Relaxed point defects in InSiAsGe (Cc)

Each is one defect in a periodic cell, named by the atoms that it adds and removes. Nearby atoms may have rearranged, and its site needn't be the most stable one. Unless it was free, the lattice is the bulk crystal's, which may come from another functional.

One As vacancy (As11Ge12In12Si12, charge -3), loosely relaxed in r2SCAN:
47
Lattice="4.1457 8.2998 -5.6933 -4.1457 8.2998 5.6933 8.302 4.1499 5.707" pbc="T T T"
In 6.143 9.611 -3.814
Si 2.141 11.422 -2.877
Ge 4.341 11.181 -1.801
As 8.248 11.55 -1.625
As 4.234 7.327 -1.248
In 4.13 13.33 -0.168
Si 4.105 9.429 -0.075
Si 8.227 13.437 -0.076
Si 0.07 5.279 0.036
In 8.257 9.407 -0.021
Si 0.047 13.58 0.026
In 3.924 5.127 0.246
Ge 6.029 9.545 1.397
As 6.319 13.386 1.406
Ge 10.114 13.685 1.367
Ge 2.018 13.785 1.388
As 2.231 9.256 1.464
Ge 1.764 5.068 1.783
Si 2.025 7.241 2.818
In 6.133 7.352 2.822
Si 6.226 11.453 2.834
In 2.008 11.567 2.829
Si -2.062 11.469 2.886
In 10.364 11.526 2.866
In 6.149 15.661 2.864
In -2.064 7.316 2.958
Si 2.067 15.609 3.054
Ge 3.951 7.116 4.261
As 8.392 7.519 4.254
Ge 8.152 11.331 4.279
Ge -0.127 11.354 4.326
As 4.29 11.568 4.298
As 8.481 15.787 4.284
As 0.183 7.472 4.4
Ge 4.019 15.39 4.404
In 4.121 9.291 5.728
In 8.278 13.525 5.729
In 8.239 5.323 5.791
Si -0.063 9.471 5.828
Si 4.202 13.468 5.782
As 6.386 9.242 7.131
Ge 1.956 9.568 7.133
As 6.39 17.544 7.142
As 2.223 13.337 7.167
Ge 6.118 13.654 7.214
Si 2.084 11.436 8.637
Ge 4.017 11.386 10.058

One As vacancy (As11Ge12In12Si12, charge +1), loosely relaxed in r2SCAN:
47
Lattice="4.1457 8.2998 -5.6933 -4.1457 8.2998 5.6933 8.302 4.1499 5.707" pbc="T T T"
As 8.366 11.525 -1.496
As 4.206 7.345 -1.357
Ge 3.931 11.233 -1.372
Si 4.14 9.293 0.043
In 8.237 9.3 -0.02
In 4.182 13.486 0.007
Si 8.397 13.461 -0.043
In 4.067 5.087 0.08
In 0.802 0.956 0.452
Ge 1.858 5.342 1.44
As 2.177 9.159 1.414
As 6.458 13.341 1.427
Ge 10.442 13.599 1.358
Ge 1.927 13.699 1.358
Ge 6.076 9.463 1.457
In 1.888 3.059 2.784
In 2.059 11.444 2.819
Si 6.225 11.404 2.833
In 10.314 11.433 2.828
Si 10.373 15.54 2.808
In 6.12 15.613 2.802
Si 2.059 7.253 2.899
In 6.238 7.291 2.929
Si 1.921 15.522 2.893
Ge -0.167 11.336 4.174
Ge 3.928 15.437 4.21
As 8.403 15.681 4.211
Ge 3.998 7.097 4.281
As 0.085 7.431 4.265
Ge 8.139 11.255 4.252
As 4.275 11.567 4.276
As 8.481 7.305 4.402
Si -0.182 9.426 5.632
Si 8.314 17.615 5.64
In 4.021 9.284 5.701
Si 8.281 9.327 5.675
In 8.212 13.445 5.685
Si 4.109 13.509 5.672
As 6.333 9.186 7.102
Ge 1.771 9.544 7.113
As 2.208 13.365 7.146
Ge 6.032 13.661 7.105
As 6.363 17.502 7.074
In 6.135 11.439 8.515
Si 6.18 15.59 8.519
Si 2.101 11.452 8.607
Ge 4.062 11.377 10.107

One As vacancy (As11Ge12In12Si12, charge -1), loosely relaxed in r2SCAN:
47
Lattice="4.1457 8.2998 -5.6933 -4.1457 8.2998 5.6933 8.302 4.1499 5.707" pbc="T T T"
As 8.367 11.543 -1.467
Ge 3.902 11.214 -1.376
As 4.167 7.332 -1.342
In 4.093 5.066 0.031
Si 4.123 9.274 0.037
In 8.227 9.299 -0.007
In 4.147 13.481 -0.006
Si 8.391 13.477 -0.005
In 1.098 0.784 0.562
Ge 10.519 13.661 1.235
Ge 1.884 5.315 1.404
As 2.186 9.158 1.431
As 6.416 13.341 1.434
Ge 1.924 13.692 1.394
Ge 6.063 9.458 1.474
In 1.874 3.083 2.82
Si 2.081 7.221 2.849
Si 6.206 11.406 2.85
In 2.063 11.457 2.798
In 10.295 11.536 2.772
Si 10.335 15.512 2.797
In 6.075 15.622 2.827
Si 1.835 15.678 2.801
In 6.271 7.276 2.97
As 0.138 7.414 4.231
Ge -0.122 11.285 4.168
Ge 8.147 11.261 4.242
Ge 3.842 15.457 4.189
As 8.379 15.679 4.23
Ge 4.004 7.102 4.28
As 4.267 11.564 4.291
As 8.535 7.26 4.439
Si -0.269 9.379 5.604
In 3.993 9.29 5.726
Si 8.286 9.314 5.657
In 8.201 13.435 5.702
Si 4.093 13.539 5.651
Si 8.318 17.615 5.66
As 6.331 9.19 7.104
Ge 1.742 9.537 7.107
Ge 6.014 13.691 7.107
As 6.362 17.527 7.09
As 2.208 13.363 7.156
In 6.142 11.454 8.514
Si 6.208 15.617 8.523
Si 2.106 11.443 8.615
Ge 4.074 11.376 10.136

One As vacancy (As11Ge12In12Si12, charge -2, atomic moments summing to 0.5 μB), loosely relaxed in r2SCAN:
47
Lattice="4.1457 8.2998 -5.6933 -4.1457 8.2998 5.6933 8.302 4.1499 5.707" pbc="T T T"
As 8.32 11.525 -1.505
As 4.197 7.33 -1.353
Ge 3.91 11.23 -1.398
In 4.077 5.07 0.027
Si 4.118 9.291 0.006
In 8.227 9.296 -0.009
Si 0.02 13.488 -0.023
In 4.105 13.471 -0.018
Si 8.356 13.453 -0.021
In 1.157 0.866 0.644
Ge 10.498 13.664 1.196
Ge 1.876 5.317 1.408
As 2.194 9.168 1.416
As 6.383 13.35 1.416
Ge 1.924 13.673 1.428
Ge 6.048 9.471 1.455
In 1.817 3.017 2.69
Si 2.083 7.224 2.822
In 2.042 11.45 2.808
Si 6.197 11.417 2.836
In 10.316 11.549 2.766
Si 10.332 15.504 2.786
In 6.087 15.626 2.839
Si 1.9 15.676 2.803
In 6.25 7.292 2.947
As 0.168 7.41 4.234
Ge -0.131 11.26 4.191
Ge 8.147 11.28 4.224
Ge 3.871 15.426 4.218
As 8.387 15.704 4.24
Ge 3.995 7.09 4.272
As 4.266 11.547 4.296
As 8.498 7.271 4.423
Si -0.241 9.344 5.627
Si 8.287 9.331 5.643
In 4.008 9.275 5.732
Si 4.109 13.516 5.673
In 8.2 13.451 5.695
As 6.339 9.198 7.11
Ge 1.773 9.546 7.127
Ge 6.025 13.669 7.13
As 6.361 17.519 7.102
As 2.206 13.352 7.159
Si 6.195 15.606 8.539
Si 2.11 11.45 8.645
In 6.15 11.45 8.56
Ge 4.081 11.424 10.196

One As vacancy (As11Ge12In12Si12, charge -4, atomic moments summing to 0.5 μB), loosely relaxed in r2SCAN:
47
Lattice="4.1457 8.2998 -5.6933 -4.1457 8.2998 5.6933 8.302 4.1499 5.707" pbc="T T T"
In 6.277 9.842 -3.665
Si 2.134 11.444 -2.866
Ge 4.325 11.227 -1.769
As 8.222 11.561 -1.628
As 4.242 7.33 -1.259
Si 4.114 9.44 -0.08
In 4.114 13.364 -0.143
Si 8.264 13.455 -0.054
Si 0.065 5.248 0.041
In 8.241 9.392 -0.046
Si 0.032 13.581 0.026
In 0.063 1.145 0.196
In 3.933 5.083 0.209
As 2.246 9.238 1.441
Ge 6.036 9.539 1.403
As 6.339 13.382 1.42
Ge 10.159 13.713 1.374
Ge 1.99 13.779 1.411
Ge 1.786 5.005 1.778
Si 2.047 7.197 2.779
In 6.15 7.34 2.828
Si 6.234 11.446 2.843
In 1.993 11.551 2.827
Si -2.08 11.473 2.876
In 10.365 11.544 2.868
In 6.145 15.66 2.861
In -2.096 7.316 2.967
Si 2.046 15.672 2.99
Ge 3.962 7.112 4.249
As 0.195 7.464 4.342
As 8.392 7.477 4.271
Ge -0.137 11.296 4.303
Ge 8.164 11.319 4.292
As 4.288 11.563 4.29
As 8.466 15.786 4.297
Ge 3.991 15.385 4.363
In 4.099 9.284 5.713
In 8.271 13.519 5.736
Si -0.119 9.412 5.813
Si 4.197 13.47 5.759
As 6.364 9.254 7.121
Ge 1.926 9.555 7.108
As 6.369 17.555 7.135
As 2.222 13.334 7.153
Ge 6.102 13.655 7.21
Si 2.062 11.423 8.616
Ge 3.979 11.401 10.082

One Ge vacancy (As12Ge11In12Si12, charge -4), loosely relaxed in r2SCAN:
47
Lattice="4.1457 8.2998 -5.6933 -4.1457 8.2998 5.6933 8.302 4.1499 5.707" pbc="T T T"
As 8.55 11.611 -1.459
As 4.286 7.398 -1.424
Ge 4.018 11.262 -1.429
Si 0.047 13.508 -0.057
In 4.172 5.104 0.012
Si 0.008 5.184 0.017
Si 4.156 9.337 -0.004
In 8.229 9.393 -0.03
In 4.158 13.448 0.024
Si 8.234 13.497 0
Ge 1.961 5.311 1.433
As 2.22 9.18 1.434
Ge 1.942 13.644 1.435
Ge 10.213 13.651 1.402
As 2.312 17.477 1.365
Ge 6.067 9.467 1.458
As 6.375 13.374 1.537
In 6.078 16.036 2.437
In 10.311 11.443 2.829
Si 2.104 15.596 2.837
Si 10.384 15.57 2.842
In 2.106 3.098 2.875
Si 2.083 7.221 2.868
In 6.091 7.26 2.923
Si -2.019 11.397 2.856
Si 6.173 11.407 2.876
In 2.042 11.462 2.908
Ge 4.087 15.513 4.198
As 8.381 15.735 4.208
As 0.133 7.393 4.26
As 8.447 7.411 4.271
Ge 8.135 11.259 4.285
Ge 3.92 7.276 4.446
Ge -0.124 11.152 4.354
As 4.283 11.521 4.394
Si 4.169 13.577 5.648
In 8.282 5.106 5.669
In 8.252 13.502 5.675
Si 0.399 9.262 5.882
In 3.415 9.414 6.151
As 6.293 9.142 7.031
As 2.288 13.291 7.143
Ge 6.075 13.633 7.132
As 6.394 17.478 7.103
Si 2.127 11.013 8.184
In 6.191 11.374 8.518
Ge 3.944 11.242 9.862

One Ge vacancy (As12Ge11In12Si12, charge +2), loosely relaxed in r2SCAN:
47
Lattice="4.1457 8.2998 -5.6933 -4.1457 8.2998 5.6933 8.302 4.1499 5.707" pbc="T T T"
As 4.255 7.36 -1.403
Ge 3.955 11.217 -1.435
As 8.429 11.535 -1.409
In 4.06 5.112 0.007
Si 4.13 9.31 -0.018
Si -0.006 13.444 0.007
In 4.087 13.383 -0.007
Si 8.249 13.474 0.03
In 8.291 9.257 0.056
Ge 1.894 5.312 1.435
As 2.185 9.202 1.388
Ge 6.055 9.549 1.4
As 6.315 13.388 1.439
Ge 1.923 13.596 1.429
Ge 10.185 13.621 1.423
As 2.261 17.432 1.434
In 5.988 15.987 2.418
In 1.994 3.108 2.836
Si 2.012 7.262 2.796
In 6.191 7.358 2.845
In 10.314 11.427 2.848
Si 2.024 15.524 2.848
Si 10.339 15.548 2.848
Si -1.986 11.349 2.938
In 2.005 11.42 2.852
Si 6.204 11.43 2.891
As 8.282 15.789 4.092
Ge 3.934 7.033 4.223
Ge 4.022 15.467 4.183
As 0.143 7.339 4.288
As 8.449 7.418 4.272
Ge 8.142 11.283 4.273
As 4.252 11.566 4.321
Ge -0.035 11.135 4.429
In 4.295 9.213 5.588
In 8.226 13.522 5.61
In 8.256 5.231 5.741
Si 8.307 9.359 5.682
Si 4.231 13.535 5.675
Si 0.191 9.133 5.879
As 2.236 13.368 7.077
Ge 6.12 13.676 7.131
As 6.405 9.199 7.181
As 6.416 17.44 7.195
In 6.212 11.498 8.534
Si 2.174 11.73 8.789
Ge 4.083 11.238 10.026

One Ge vacancy (As12Ge11In12Si12, charge -2), loosely relaxed in r2SCAN:
47
Lattice="4.1457 8.2998 -5.6933 -4.1457 8.2998 5.6933 8.302 4.1499 5.707" pbc="T T T"
Si 2.045 11.401 -2.782
As 4.305 7.328 -1.402
Ge 3.994 11.222 -1.381
As 8.446 11.596 -1.285
In 4.138 5.052 0.041
Si 0.035 5.182 -0.015
In 8.266 9.222 -0.007
Si 4.163 9.277 0
Si 0.068 13.45 -0.011
In 4.193 13.368 0.118
Si 8.171 13.496 0.115
Ge 1.945 5.298 1.447
As 2.192 9.168 1.394
Ge 6.076 9.389 1.438
As 2.152 17.485 1.434
Ge 1.953 13.619 1.464
Ge 10.153 13.657 1.475
As 6.346 13.462 1.671
Si 2.044 7.231 2.846
In 6.129 7.167 2.837
Si 6.221 11.362 2.815
In 10.33 11.416 2.846
In 2.059 3.121 2.92
Si -2.024 11.348 2.854
In 2.05 11.408 2.88
Si 2.119 15.564 2.856
Ge 4.282 15.561 3.939
As 8.257 15.819 4.097
As 0.068 7.272 4.242
Ge 3.956 7.09 4.313
As 8.439 7.397 4.26
Ge -0.112 11.124 4.343
Ge 8.142 11.264 4.273
As 4.318 11.456 4.34
Si 4.265 13.554 5.522
In 8.241 13.563 5.574
In 8.199 5.207 5.769
Si -0.001 9.137 5.757
In 4.002 9.185 5.923
As 6.416 9.124 7.12
As 2.315 13.194 7.062
Ge 6.099 13.618 7.087
As 6.42 17.447 7.138
In 1.809 8.861 7.744
In 6.131 11.398 8.497
Si 2.086 11.312 8.717
Ge 4.043 11.31 10.077

One Ge vacancy (As12Ge11In12Si12, charge -3, atomic moments summing to 0.5 μB), loosely relaxed in r2SCAN:
47
Lattice="4.1457 8.2998 -5.6933 -4.1457 8.2998 5.6933 8.302 4.1499 5.707" pbc="T T T"
Si 2.151 11.437 -2.903
As 8.584 11.618 -1.495
As 4.336 7.381 -1.441
Ge 4.06 11.237 -1.446
Si 0.066 13.5 -0.056
In 0.02 1.005 0.008
In 4.182 5.09 0.008
Si 0.003 5.192 0.043
Si 4.194 9.32 -0.01
In 8.25 9.374 -0.047
In 4.172 13.436 -0.006
Si 8.301 13.546 -0.032
Ge 1.982 5.336 1.409
As 2.256 9.175 1.432
Ge 1.97 13.626 1.419
Ge 10.239 13.642 1.42
Ge 6.091 9.489 1.465
As 6.414 13.283 1.472
In 6.261 15.697 2.654
In 2.133 3.142 2.847
In 10.325 11.441 2.847
Si 2.151 15.577 2.802
Si 2.148 7.225 2.868
Si 6.139 11.404 2.917
In 2.133 11.453 2.906
In 6.048 7.374 3.024
As 0.094 7.33 4.123
Ge -0.149 11.225 4.198
Ge 4.102 15.477 4.201
As 8.45 7.429 4.28
Ge 8.132 11.246 4.288
As 8.503 15.698 4.264
As 4.257 11.401 4.532
Ge 3.871 7.418 4.582
Si 0.141 9.266 5.542
Si 4.152 13.534 5.636
In 8.277 13.464 5.705
In 2.657 9.37 6.435
As 6.223 9.08 6.908
As -1.797 9.199 7.065
Ge 6.058 13.623 7.101
As 6.397 17.498 7.073
As 2.28 13.435 7.177
Si 2.236 11.327 8.343
In 6.162 11.303 8.376
Si 6.228 15.563 8.496
Ge 4.059 11.292 9.934

One Ge vacancy (As12Ge11In12Si12, charge +1, atomic moments summing to 0.5 μB), loosely relaxed in r2SCAN:
47
Lattice="4.1457 8.2998 -5.6933 -4.1457 8.2998 5.6933 8.302 4.1499 5.707" pbc="T T T"
As 8.47 11.542 -1.459
As 4.279 7.357 -1.394
Ge 3.975 11.217 -1.425
In 4.086 5.094 0.015
Si 4.145 9.311 -0.007
In 8.3 9.271 0.014
In 4.106 13.391 0.008
Si 0.026 13.454 0.012
Si 8.254 13.476 0.02
Ge 1.903 5.316 1.428
As 2.195 9.202 1.398
Ge 6.079 9.543 1.398
Ge 1.942 13.599 1.447
Ge 10.178 13.625 1.439
As 2.208 17.451 1.423
As 6.33 13.429 1.459
In 6.076 16.218 2.306
In 2.016 3.12 2.847
Si 2.031 7.257 2.81
Si 2.051 15.542 2.843
In 6.18 7.344 2.862
Si -2.004 11.349 2.906
In 2.028 11.421 2.875
Si 6.195 11.431 2.904
In 10.327 11.423 2.855
Si 10.347 15.548 2.872
Ge 4.1 15.489 4.107
As 8.297 15.788 4.126
Ge 3.943 7.08 4.258
As 0.118 7.322 4.251
As 8.45 7.418 4.273
Ge 8.143 11.292 4.28
Ge -0.067 11.136 4.393
As 4.249 11.509 4.376
Si 4.226 13.542 5.634
In 8.229 13.526 5.634
In 8.223 5.232 5.738
Si 8.3 9.363 5.686
Si 0.093 9.135 5.824
In 4.027 9.189 5.866
As 6.382 9.165 7.149
As 2.258 13.335 7.082
Ge 6.099 13.647 7.128
As 6.42 17.446 7.178
In 6.182 11.445 8.521
Si 2.209 11.518 8.662
Ge 4.088 11.275 10.061

One Ge vacancy (As12Ge11In12Si12, charge -1, atomic moments summing to 0.5 μB), relaxed in r2SCAN:
47
Lattice="4.1457 8.2998 -5.6933 -4.1457 8.2998 5.6933 8.302 4.1499 5.707" pbc="T T T"
Si 2.032 11.393 -2.787
As 4.3 7.327 -1.394
Ge 3.986 11.214 -1.392
As 8.471 11.575 -1.349
In 4.132 5.052 0.037
Si 0.036 5.199 -0.014
In 8.274 9.229 0
Si 4.154 9.28 0.001
Si 0.057 13.45 -0.01
In 4.169 13.366 0.097
Si 8.187 13.463 0.106
Ge 1.943 5.301 1.444
As 2.184 9.176 1.391
Ge 6.07 9.423 1.436
As 2.174 17.477 1.434
Ge 1.945 13.612 1.459
Ge 10.157 13.644 1.474
As 6.338 13.452 1.619
In 5.943 17.069 2.113
Si 2.031 7.239 2.837
Si 6.217 11.375 2.84
Si 2.096 15.554 2.849
In 2.049 3.119 2.903
In 6.159 7.207 2.855
Si -2.013 11.347 2.87
In 2.036 11.409 2.876
In 10.335 11.41 2.852
Ge 4.23 15.534 3.975
As 8.236 15.832 4.078
As 0.069 7.275 4.238
Ge 3.94 7.059 4.306
As 8.45 7.41 4.273
Ge 8.142 11.277 4.277
As 4.296 11.486 4.34
Ge -0.1 11.117 4.362
Si 4.258 13.556 5.557
In 8.226 13.569 5.575
In 8.207 5.22 5.775
Si 0.022 9.119 5.765
In 4.06 9.196 5.864
As 6.416 9.127 7.13
As 2.301 13.218 7.081
Ge 6.1 13.627 7.101
As 6.42 17.444 7.145
In 6.136 11.407 8.499
Si 2.15 11.328 8.691
Ge 4.065 11.318 10.09

One Si vacancy (As12Ge12In12Si11, charge -4), loosely relaxed in r2SCAN:
47
Lattice="4.1457 8.2998 -5.6933 -4.1457 8.2998 5.6933 8.302 4.1499 5.707" pbc="T T T"
As 8.459 11.598 -1.475
As 4.272 7.361 -1.363
Ge 3.995 11.254 -1.408
In 4.135 4.972 -0.122
In 8.23 9.339 -0.053
In 4.083 13.525 -0.095
Si 0.03 5.168 -0.01
Si 4.109 9.321 0.009
Si 0.022 13.537 -0.02
Si 8.3 13.501 -0.023
In 0.087 1.005 0.138
Ge 1.995 5.253 1.375
Ge 6.057 9.496 1.431
As 6.354 13.369 1.421
Ge 10.229 13.672 1.415
As 2.433 17.425 1.359
As 2.222 9.154 1.489
Ge 1.934 13.625 1.451
In 6.135 15.787 2.684
In 2.003 3.011 2.768
Si 2.018 7.133 2.841
Si 6.203 11.433 2.848
Si 2.02 15.615 2.823
In -1.96 7.31 2.939
In 6.18 7.291 2.879
Si -1.932 11.474 2.894
In 10.33 11.471 2.857
Si 10.375 15.576 2.857
In 1.849 11.46 2.962
Ge 3.993 15.421 4.225
Ge 3.967 7.151 4.285
As 8.476 7.389 4.279
Ge 8.135 11.27 4.291
As 4.262 11.552 4.29
As 8.395 15.732 4.262
As 0.261 7.525 4.365
Ge -0.197 10.876 4.511
Si 4.196 13.519 5.691
In 8.256 13.473 5.747
In 3.955 9.314 5.855
Ge 1.531 9.644 6.867
As 6.37 9.206 7.115
As 2.253 13.345 7.12
As 6.345 17.534 7.081
Ge 6.079 13.678 7.193
Si 2.163 11.348 8.486
Ge 4.06 11.331 9.982

One Si vacancy (As12Ge12In12Si11, charge -3, atomic moments summing to 0.6 μB), loosely relaxed in r2SCAN:
47
Lattice="4.1457 8.2998 -5.6933 -4.1457 8.2998 5.6933 8.302 4.1499 5.707" pbc="T T T"
As 4.26 7.366 -1.358
Ge 3.993 11.279 -1.401
As 8.46 11.586 -1.445
In 4.079 13.574 -0.091
In 4.128 5.034 0
Si 0.026 5.163 -0.012
Si 4.133 9.34 0.006
In 8.255 9.323 -0.018
Si 0.016 13.503 -0.017
Si 8.296 13.503 -0.018
In 0.072 0.981 0.148
Ge 1.953 5.251 1.423
As 2.227 9.142 1.447
Ge 6.07 9.505 1.435
As 6.347 13.389 1.412
Ge 10.221 13.649 1.421
Ge 1.927 13.656 1.444
As 2.417 17.429 1.364
In 6.106 15.796 2.674
In 2.008 2.999 2.802
Si 2.005 7.162 2.849
Si 6.214 11.445 2.836
Si 2.008 15.626 2.835
In -2.004 7.257 2.904
In 6.171 7.308 2.889
Si -1.976 11.378 2.898
In 2 11.435 2.867
In 10.327 11.449 2.859
Si 10.373 15.556 2.858
Ge 3.982 15.432 4.227
As 8.381 15.724 4.242
Ge 3.957 7.151 4.285
As 8.465 7.366 4.3
As 0.198 7.596 4.316
Ge 8.137 11.26 4.283
As 4.298 11.548 4.296
Ge -0.056 11.031 4.418
Si 4.179 13.521 5.675
In 8.25 13.468 5.72
In 3.954 9.312 5.847
Ge 1.534 9.676 6.855
As 6.361 9.167 7.097
As 2.263 13.353 7.146
As 6.381 17.48 7.135
Ge 6.067 13.619 7.164
Si 2.151 11.346 8.505
Ge 4.05 11.307 9.997

One In vacancy (As12Ge12In11Si12, charge -3), loosely relaxed in r2SCAN:
47
Lattice="4.1457 8.2998 -5.6933 -4.1457 8.2998 5.6933 8.302 4.1499 5.707" pbc="T T T"
Si 2.119 11.432 -2.906
As 4.294 7.394 -1.411
Ge 4.003 11.249 -1.416
As 8.477 11.563 -1.414
Si 8.282 13.561 -0.056
In 4.139 5.118 0.047
Si 4.163 9.336 0.022
In 8.21 9.319 0.015
In 4.13 13.457 0.014
Si -0.031 5.175 0.056
Ge 1.933 5.354 1.44
Ge 1.925 13.613 1.44
Ge 10.204 13.626 1.422
As 2.249 17.492 1.392
As 2.22 9.184 1.457
Ge 6.056 9.48 1.51
As 6.393 13.334 1.459
In 6.196 15.741 2.675
Si 2.093 15.568 2.822
In 2.062 3.145 2.862
Si 2.143 7.234 2.914
Si 6.129 11.434 2.919
In 10.299 11.435 2.861
In 5.987 7.329 3.049
In 2.129 11.445 2.952
As 0.096 7.384 4.206
Ge 4.049 15.456 4.218
As 8.448 15.694 4.237
As 8.423 7.417 4.286
Ge -0.145 11.233 4.269
Ge 8.112 11.236 4.3
As 4.294 11.387 4.513
Ge 3.86 7.463 4.651
Si 4.144 13.497 5.633
In 8.254 5.125 5.681
Si 0.103 9.3 5.677
In 8.252 13.454 5.714
Si 8.326 17.633 5.656
Ge 2.317 9.494 6.71
As 6.193 9.095 6.932
Ge 6.041 13.616 7.12
As 6.381 17.468 7.114
As 2.253 13.401 7.179
Si 2.073 11.305 8.398
In 6.151 11.308 8.414
Si 6.226 15.534 8.546
Ge 3.987 11.248 9.903

One In vacancy (As12Ge12In11Si12, charge -2, atomic moments summing to 0.5 μB), loosely relaxed in r2SCAN:
47
Lattice="4.1457 8.2998 -5.6933 -4.1457 8.2998 5.6933 8.302 4.1499 5.707" pbc="T T T"
Si 2.119 11.438 -2.902
As 8.491 11.582 -1.469
As 4.295 7.393 -1.409
Ge 3.997 11.249 -1.41
In 4.133 5.121 0.036
Si 4.155 9.332 0.02
In 8.219 9.339 0.01
In 4.118 13.452 0.016
Si 8.29 13.533 0.006
Si -0.028 5.201 0.078
Ge 1.921 13.618 1.445
Ge 10.223 13.617 1.446
As 2.246 17.496 1.399
Ge 1.95 5.359 1.455
As 2.212 9.205 1.457
Ge 6.053 9.505 1.494
As 6.379 13.316 1.465
In 6.191 15.7 2.713
Si 2.089 15.569 2.824
In 2.044 3.147 2.861
Si 2.087 7.274 2.914
Si 6.131 11.43 2.935
In 10.304 11.42 2.87
In 6.064 7.375 3.039
In 2.135 11.459 2.953
As 0.057 7.378 4.202
Ge 4.033 15.469 4.233
As 8.453 15.695 4.24
As 8.453 7.432 4.312
Ge -0.141 11.24 4.26
Ge 8.116 11.243 4.306
As 4.294 11.394 4.517
Ge 3.869 7.387 4.591
Si 4.15 13.508 5.637
In 8.257 5.136 5.681
Si 0.072 9.299 5.656
In 8.245 13.461 5.709
Si 8.326 17.628 5.662
Ge 2.284 9.398 6.688
As 6.181 9.08 6.913
Ge 6.041 13.619 7.12
As 6.38 17.471 7.112
As 2.245 13.398 7.176
Si 2.137 11.31 8.382
In 6.133 11.303 8.387
Si 6.231 15.538 8.542
Ge 4.006 11.247 9.915

One interstitial As atom (As13Ge12In12Si12, charge +1), relaxed in r2SCAN:
49
Lattice="4.1457 8.2998 -5.6933 -4.1457 8.2998 5.6933 8.302 4.1499 5.707" pbc="T T T"
Ge 3.946 11.279 -1.469
As 4.318 7.416 -1.408
As 8.349 11.561 -1.447
Si 8.226 13.526 -0.108
In 4.08 5.165 0.015
In 8.24 9.32 0.029
Si 4.111 9.384 -0.041
Si -0.018 13.405 0.039
In 4.088 13.415 0.023
As -0.267 2.575 0.573
Ge 10.129 13.793 1.325
Ge 1.877 5.381 1.388
As 2.206 9.206 1.431
Ge 6.025 9.596 1.373
As 6.358 13.421 1.411
Ge 1.916 13.602 1.465
As 2.497 17.317 1.641
In 1.928 3.131 2.74
In 5.973 7.363 2.706
Si 2.024 7.274 2.82
Si 6.206 11.495 2.814
In 10.41 11.559 2.79
Si 10.33 15.677 2.812
In -2.106 7.338 2.903
In 1.964 11.423 2.887
In 6.183 15.643 2.897
Si 2.192 15.415 2.994
As 8.207 7.765 4.126
Ge 8.163 11.517 4.191
Ge 3.915 7.18 4.256
As 0.135 7.376 4.307
Ge -0.217 11.245 4.344
As 4.277 11.588 4.269
As 8.438 15.689 4.321
Ge 4.073 15.365 4.407
Si 8.267 9.627 5.623
Si 0.079 9.297 5.702
In 4.109 9.36 5.69
Si 4.194 13.45 5.767
In 8.226 13.529 5.781
In -3.732 8.491 5.892
As 6.35 9.349 7.084
Ge 1.961 9.519 7.141
As 2.215 13.361 7.134
Ge 6.053 13.655 7.235
As 6.343 17.515 7.183
Si 1.989 11.447 8.533
Si 6.167 15.586 8.613
Ge 3.928 10.976 9.848

One interstitial As atom (As13Ge12In12Si12, charge +3), loosely relaxed in r2SCAN:
49
Lattice="4.1457 8.2998 -5.6933 -4.1457 8.2998 5.6933 8.302 4.1499 5.707" pbc="T T T"
Ge 3.99 11.145 -1.513
As 4.313 7.281 -1.432
As 8.695 11.514 -1.208
In 4.183 5.017 0.007
Si 4.24 9.222 -0.047
In 8.268 9.171 0.046
In 4.195 13.432 0.021
Si 8.439 13.517 0.078
Ge 1.911 5.438 1.299
As 2.158 17.241 1.297
As 2.281 9.177 1.362
Ge 6.095 9.475 1.418
Ge 1.946 13.526 1.385
As 6.459 13.312 1.452
Ge 10.3 13.633 1.541
As 0.853 2.68 1.776
Si 2.105 7.291 2.832
In 6.171 7.274 2.799
Si 6.242 11.372 2.837
In 6.17 15.574 2.845
In 2.072 11.38 2.856
In 10.354 11.369 2.865
Si 2.098 15.411 2.865
Si 10.315 15.607 2.861
In 2.31 4.103 3.615
As 8.435 7.342 4.218
As 0.149 7.361 4.244
Ge -0.158 11.202 4.215
Ge 4.029 7.065 4.26
Ge 8.156 11.205 4.25
As 4.313 11.494 4.269
Ge 4.017 15.337 4.268
As 8.418 15.606 4.289
In 8.156 4.979 5.498
Si 0.009 9.313 5.646
Si 8.25 9.259 5.633
In 4.074 9.259 5.689
Si 4.182 13.422 5.665
In 8.273 13.354 5.707
Si 8.315 17.533 5.676
As 6.348 9.185 7.1
Ge 1.89 9.441 7.107
As 2.27 13.306 7.119
Ge 6.087 13.62 7.094
As 6.401 17.454 7.112
Si 2.108 11.363 8.474
In 6.222 11.452 8.5
Si 6.238 15.521 8.5
Ge 4.033 11.059 9.861

One interstitial As atom (As13Ge12In12Si12, charge -1), loosely relaxed in r2SCAN:
49
Lattice="4.1457 8.2998 -5.6933 -4.1457 8.2998 5.6933 8.302 4.1499 5.707" pbc="T T T"
In 2.061 7.148 -2.798
As 4.311 7.397 -1.385
Ge 3.976 11.283 -1.424
As 8.44 11.526 -1.363
As 0.838 3.243 -0.292
Si 0.121 13.599 -0.092
In 3.967 5.135 0.001
Si 4.124 9.37 -0.036
In 8.274 9.267 0.082
In 4.131 13.432 0.069
Si 8.292 13.451 0.07
Si -0.05 5.27 0.421
As 2.233 9.225 1.446
Ge 6 9.407 1.407
As 6.376 13.269 1.504
Ge 1.953 13.663 1.458
As 2.214 17.435 1.537
Ge 10.076 13.565 1.647
Ge 1.958 5.512 1.672
In 6.085 7.089 2.71
In 2.035 3.166 2.875
Si 6.24 11.282 2.86
In 1.95 11.456 2.863
Si 2.143 15.52 2.93
In 6.19 15.555 2.898
Si 10.326 15.559 2.92
Si 2.202 7.408 3.021
In -2.055 7.46 3.004
As 8.442 8.024 3.221
Ge -0.284 11.254 4.244
As 4.269 11.489 4.243
Ge 8.18 10.991 4.277
Ge 4.124 7.143 4.424
As 0.213 7.445 4.396
Ge 4.041 15.359 4.361
As 8.451 15.721 4.352
In 8.378 13.305 5.535
Si 4.2 13.385 5.68
In 4.152 9.343 5.807
Si -0.022 9.377 5.759
In 8.08 5.098 5.946
As 2.184 13.175 7.016
Ge 6.218 13.484 6.951
As 6.538 17.491 6.971
Ge 1.919 9.458 7.175
As 6.278 9.301 7.396
Si 6.337 15.459 8.19
Si 2.092 11.378 8.569
Ge 4.015 11.405 9.992
